Relaxed surfaces of ThCa3Sc8O16 (Pm)

Miller indices refer to the conventional cell with roughly a = 9.5 Å, b = 3.2 Å, c = 11.2 Å, beta = 89.9°. A slab's termination, or an adsorbate's site, needn't be the most stable one. Unless it was free, the lattice is the bulk crystal's, which may come from another functional.

A (100) slab (6 Ca, 32 O, 16 Sc and 2 Th atoms), relaxed in r2SCAN with the first 32 atoms held:
56
Lattice="3.1512 0 0 0 11.2026 0 0 0 34.5159" pbc="T T F"
O 1.576 9.334 12.101
Ca 1.576 1.717 12.527
Th 0 7.374 12.46
O 0 3.667 12.886
O 0 0.27 13.702
O 1.576 6.399 14.112
Sc 1.576 10.067 14.123
Sc 1.576 4.289 14.234
O 0 8.717 14.549
O 1.576 2.395 15.076
Sc 0 1.195 15.637
Sc 0 6.803 15.618
O 0 4.723 15.66
O 1.576 10.911 16.024
O 1.576 7.593 16.897
Ca 0 9.497 17.206
Ca 1.576 3.859 17.31
O 0 1.901 17.622
O 0 5.344 18.435
Sc 1.576 6.77 18.818
O 1.576 10.353 18.83
Sc 1.576 1.256 18.935
O 0 7.973 19.54
O 1.576 3.159 19.772
Sc 0 10.019 20.272
O 0 0.872 20.382
Sc 0 4.359 20.366
O 1.576 5.815 20.776
O 1.576 9.328 21.6
Ca 1.576 1.711 22.027
Th 0 7.369 21.96
O 0 3.662 22.386
Ca 1.576 3.774 7.941
O 0 2.138 8.287
O 0 5.293 8.935
Sc 1.576 1.259 9.407
Sc 1.576 6.71 9.395
O 1.576 10.431 9.389
O 0 7.851 10.093
O 1.576 3.159 10.41
Sc 0 10.027 10.55
O 0 0.867 10.898
Sc 0 4.301 10.893
O 1.576 5.801 11.266
O 0 0.246 23.211
O 1.576 6.424 23.578
Sc 1.576 10.017 23.608
Sc 1.576 4.262 23.895
O 0 8.722 23.971
O 1.576 2.262 24.516
Sc 0 1.143 25.048
O 0 4.797 25.063
Sc 0 6.782 25.155
O 1.576 10.853 25.546
O 1.576 7.703 26.182
Ca 0 9.382 26.575

A (100) slab (12 Ca, 64 O, 32 Sc and 4 Th atoms), relaxed in r2SCAN with the first 64 atoms held:
112
Lattice="6.3025 0 0 0 11.2026 0 0 0 34.6192" pbc="T T F"
O 1.576 9.334 12.204
O 4.727 9.334 12.204
Ca 1.576 1.717 12.631
Ca 4.727 1.717 12.631
Th 0 7.374 12.564
Th 3.151 7.374 12.564
O 0 3.667 12.989
O 3.151 3.667 12.989
O 0 0.27 13.805
O 3.151 0.27 13.805
O 1.576 6.399 14.216
O 4.727 6.399 14.216
Sc 1.576 10.067 14.227
Sc 4.727 10.067 14.227
Sc 1.576 4.289 14.337
Sc 4.727 4.289 14.337
O 0 8.717 14.652
O 3.151 8.717 14.652
O 1.576 2.395 15.18
O 4.727 2.395 15.18
Sc 0 1.195 15.74
Sc 3.151 1.195 15.74
Sc 0 6.803 15.721
Sc 3.151 6.803 15.721
O 0 4.723 15.763
O 3.151 4.723 15.763
O 1.576 10.911 16.128
O 4.727 10.911 16.128
O 1.576 7.593 17.001
O 4.727 7.593 17.001
Ca 0 9.497 17.31
Ca 3.151 9.497 17.31
Ca 1.576 3.859 17.413
Ca 4.727 3.859 17.413
O 0 1.901 17.725
O 3.151 1.901 17.725
O 0 5.344 18.538
O 3.151 5.344 18.538
Sc 1.576 6.77 18.921
Sc 4.727 6.77 18.921
O 1.576 10.353 18.934
O 4.727 10.353 18.934
Sc 1.576 1.256 19.038
Sc 4.727 1.256 19.038
O 0 7.973 19.643
O 3.151 7.973 19.643
O 1.576 3.159 19.875
O 4.727 3.159 19.875
Sc 0 10.019 20.375
Sc 3.151 10.019 20.375
O 0 0.872 20.486
O 3.151 0.872 20.486
Sc 0 4.359 20.469
Sc 3.151 4.359 20.469
O 1.576 5.815 20.88
O 4.727 5.815 20.88
O 1.576 9.328 21.703
O 4.727 9.328 21.703
Ca 1.576 1.711 22.13
Ca 4.727 1.711 22.13
Th 0 7.369 22.063
Th 3.151 7.369 22.063
O 0 3.662 22.489
O 3.151 3.662 22.489
Ca 0 9.47 7.923
Ca 1.575 3.777 8.055
Ca 4.728 3.777 8.055
O 0 2.053 8.377
O 3.151 2.084 8.39
O 3.151 5.291 9.009
O 0 5.238 9.063
Sc 1.561 6.724 9.425
Sc 4.741 6.724 9.425
O 1.469 10.382 9.419
O 4.834 10.382 9.419
Sc 1.581 1.274 9.528
Sc 4.721 1.274 9.528
O 0 7.942 10.195
O 3.151 7.853 10.186
O 1.587 3.147 10.502
O 4.716 3.147 10.502
Sc 3.151 9.947 10.571
Sc 0 10.074 10.93
O 3.151 0.775 10.958
O 0 0.889 11.041
Sc 0 4.325 11.005
Sc 3.151 4.339 11.005
O 1.565 5.805 11.385
O 4.737 5.805 11.385
O 0 0.211 23.317
O 3.151 0.249 23.253
O 1.626 6.441 23.602
O 4.676 6.441 23.602
Sc 1.567 10.01 23.776
Sc 4.735 10.01 23.776
Sc 1.547 4.284 24.014
Sc 4.755 4.284 24.014
O 0 8.7 24.008
O 3.151 8.755 24.108
O 1.519 2.287 24.593
O 4.783 2.287 24.593
Sc 3.151 1.186 25.042
Sc 0 1.066 25.147
O 0 4.931 25.15
O 3.151 4.712 25.17
Sc 3.151 6.698 25.266
Sc 0 6.989 25.41
O 1.67 10.979 25.62
O 4.632 10.979 25.62
O 1.681 7.572 26.294
O 4.621 7.572 26.294
Ca 3.151 9.305 26.555

A (001) slab (3 Ca, 16 O, 8 Sc and 1 Th atoms), relaxed in r2SCAN with the first 12 atoms held:
28
Lattice="3.1512 0 0 0 9.4996 0 0 0 26.0565" pbc="T T F"
O 1.576 8.712 11.053
Sc 1.576 4.005 11.341
Sc 0 0.654 11.386
Ca 0 7.088 11.909
O 1.576 1.983 12.076
O 0 4.431 12.691
O 0 9.423 13.433
O 1.576 6.781 13.814
Th 0 2.344 14.035
Sc 0 5.502 14.604
Sc 1.576 8.701 14.635
O 1.576 3.996 15.01
O 1.576 4.613 8.004
Ca 1.576 2.474 8.646
O 0 7.486 8.593
Sc 0 5.428 8.906
Sc 1.576 8.624 9.026
O 0 0.716 9.198
O 0 3.454 10.041
O 1.576 5.869 10.56
O 1.576 1.136 15.479
O 0 8.246 15.987
O 0 5.535 16.757
Sc 1.576 3.985 17.074
Sc 0 0.684 17.163
O 0 2.767 17.322
Ca 1.576 7.242 17.422
O 1.576 9.402 18.053

A (10-1) slab (12 Ca, 64 O, 32 Sc and 4 Th atoms), relaxed in r2SCAN with the first 46 atoms held:
112
Lattice="6.3025 0 0 0 14.6923 0 0 0 30.1065" pbc="T T F"
Sc 1.576 0.611 12.372
Sc 4.727 0.611 12.372
O 1.576 8.411 12.555
O 4.727 8.411 12.555
Th 0 4.112 13.014
Th 3.151 4.112 13.014
Sc 0 7.225 13.439
Sc 3.151 7.225 13.439
O 0 11.292 13.412
O 3.151 11.292 13.412
O 1.576 2.299 13.643
O 4.727 2.299 13.643
O 0 0.02 13.74
O 3.151 0.02 13.74
O 1.576 5.839 14.006
O 4.727 5.839 14.006
Sc 1.576 9.95 13.997
Sc 4.727 9.95 13.997
Ca 1.576 12.987 14.44
Ca 4.727 12.987 14.44
O 0 8.721 14.853
O 3.151 8.721 14.853
Sc 0 1.634 15.053
Sc 3.151 1.634 15.053
O 0 3.786 15.475
O 3.151 3.786 15.475
O 1.576 10.861 15.865
O 4.727 10.861 15.865
Sc 1.576 5.091 16.023
Sc 4.727 5.091 16.023
O 0 13.392 16.258
O 3.151 13.392 16.258
O 1.576 1.409 16.539
O 4.727 1.409 16.539
O 0 6.435 16.61
O 3.151 6.435 16.61
Ca 1.576 8.299 16.65
Ca 4.727 8.299 16.65
Sc 0 11.392 17.095
Sc 3.151 11.392 17.095
Sc 1.576 14.233 17.473
Sc 4.727 14.233 17.473
Ca 0 2.662 18.007
Ca 3.151 2.662 18.007
O 1.576 4.505 18.019
O 4.727 4.505 18.019
Sc 0 7.951 8.167
O 0 9.958 8.287
O 3.151 10.093 8.394
O 1.572 1.89 8.845
O 4.73 1.89 8.845
Sc 1.596 11.182 8.804
Sc 4.707 11.182 8.804
O 0 4.806 9.158
O 3.151 4.77 9.205
O 0 12.691 9.249
O 3.151 12.701 9.258
O 1.402 7.58 9.442
O 4.9 7.58 9.442
Ca 1.577 14.484 9.532
Ca 4.725 14.484 9.532
Sc 0 2.79 9.664
Sc 3.151 2.783 9.677
Sc 1.575 5.598 10.159
Sc 4.727 5.598 10.159
Ca 3.151 8.674 10.407
O 1.557 10.713 10.751
O 4.745 10.713 10.751
Ca 0 8.828 10.914
O 0 0.909 11.021
O 3.151 0.919 11.024
O 1.57 3.626 11.201
O 4.732 3.626 11.201
Sc 0 12.071 11.438
Sc 3.151 12.015 11.453
O 3.151 6.1 11.614
O 0 6.059 11.66
O 1.586 13.288 11.805
O 4.716 13.288 11.805
O 0 9.527 18.088
O 3.151 9.593 18.154
O 1.553 12.234 18.394
O 4.749 12.234 18.394
O 3.151 0.026 18.745
Sc 0 5.917 18.681
Sc 3.151 5.892 18.673
O 0 14.681 18.756
O 1.596 7.175 18.988
O 4.707 7.175 18.988
Sc 1.515 9.241 19.603
Sc 4.788 9.241 19.603
O 1.583 2.257 19.751
O 4.72 2.257 19.751
Th 3.151 12.735 20.228
Th 0 12.583 20.37
Sc 0 1.01 20.682
Sc 3.151 1.052 20.712
O 3.151 5.213 20.725
O 0 5.217 20.75
O 0 8.449 20.808
O 3.151 8.578 20.867
O 1.685 10.914 20.95
O 4.617 10.914 20.95
O 1.566 14.336 21.096
O 4.737 14.336 21.096
Sc 1.573 3.672 21.194
Sc 4.729 3.672 21.194
Ca 1.568 6.919 21.458
Ca 4.734 6.919 21.458
O 0 2.666 21.91
O 3.151 2.68 21.931
Sc 3.151 10.104 22.127

A (101) slab (12 Ca, 64 O, 32 Sc and 4 Th atoms), relaxed in r2SCAN with the first 46 atoms held:
112
Lattice="6.3025 0 0 0 14.6839 0 0 0 30.1148" pbc="T T F"
O 0 9.455 12.031
O 3.151 9.455 12.031
Ca 1.576 7.594 12.134
Ca 4.727 7.594 12.134
Sc 0 4.481 12.582
Sc 3.151 4.481 12.582
Sc 1.576 1.725 12.936
Sc 4.727 1.725 12.936
Th 0 13.28 13.41
Th 3.151 13.28 13.41
O 1.576 11.329 13.513
O 4.727 11.329 13.513
O 0 6.303 13.639
O 3.151 6.303 13.639
O 1.576 3.598 13.839
O 4.727 3.598 13.839
O 0 0.971 14.133
O 3.151 0.971 14.133
Sc 0 9.953 14.141
Sc 3.151 9.953 14.141
O 1.576 8.653 14.465
O 4.727 8.653 14.465
Sc 1.576 6.661 15.057
Sc 4.727 6.661 15.057
O 1.576 13.604 15.3
O 4.727 13.604 15.3
Ca 0 3.285 15.655
Ca 3.151 3.285 15.655
O 0 10.728 16.132
O 3.151 10.728 16.132
Sc 0 0.203 16.187
Sc 3.151 0.203 16.187
O 1.576 4.988 16.34
O 4.727 4.988 16.34
O 0 7.305 16.41
O 3.151 7.305 16.41
O 1.576 1.632 16.652
O 4.727 1.632 16.652
Sc 1.576 12.074 16.758
Sc 4.727 12.074 16.758
Ca 1.576 9.009 17.121
Ca 4.727 9.009 17.121
O 0 13.327 17.565
O 3.151 13.327 17.565
Sc 0 5.666 17.655
Sc 3.151 5.666 17.655
Sc 4.727 0.443 7.98
O 1.576 7.545 8.241
O 4.727 7.552 8.218
Ca 0.009 11.836 8.63
Ca 3.143 11.836 8.63
Sc 0.001 8.527 8.939
Sc 3.151 8.527 8.939
O 3.311 1.229 9.069
O 6.143 1.229 9.069
O 0.009 4.565 9.125
O 3.143 4.565 9.125
O 4.727 13.525 9.129
O 1.576 10.17 9.345
O 1.576 13.39 9.252
O 4.727 10.176 9.366
Sc 1.576 5.846 9.509
Sc 4.727 5.869 9.463
Ca 1.576 2.799 9.627
Ca 4.727 2.974 9.962
O 3.166 7.189 10.395
O 6.288 7.189 10.395
Sc 0.064 14.296 10.373
Sc 3.088 14.296 10.373
O 3.171 12.159 11.182
O 6.283 12.159 11.182
O 4.727 5.05 11.447
Sc 1.576 10.78 11.393
Sc 4.727 10.763 11.401
O 1.576 5.126 11.494
O 0.006 2.475 11.717
O 3.146 2.475 11.717
O 1.576 14.535 11.88
O 4.727 14.524 11.873
O 3.159 3.625 18.397
O 6.295 3.625 18.397
O 1.576 11.102 18.495
O 4.727 11.205 18.567
Sc 1.576 2.323 18.658
Sc 4.727 2.274 18.652
O 0.011 8.62 18.945
O 3.14 8.62 18.945
O 1.576 5.902 19.1
O 4.727 5.907 19.098
Ca 1.576 13.775 19.2
O 0.016 0.956 19.302
O 3.135 0.956 19.302
Ca 4.727 13.602 19.642
Sc 3.152 10.605 19.842
Sc 6.302 10.605 19.842
Sc 4.727 7.948 20.29
Sc 1.576 7.973 20.317
O 4.727 2.844 20.738
Th 0.001 4.848 20.714
Th 3.151 4.848 20.714
O 0.178 12.557 20.663
O 2.974 12.557 20.663
O 1.576 2.831 20.752
O 4.727 9.815 20.898
O 1.576 9.881 20.978
O 0.007 6.95 21.229
O 3.144 6.95 21.229
Sc 3.171 1.359 21.322
Sc 6.282 1.359 21.322
O 4.727 0.263 21.683
O 1.576 0.113 21.81
Sc 1.576 12.785 21.912
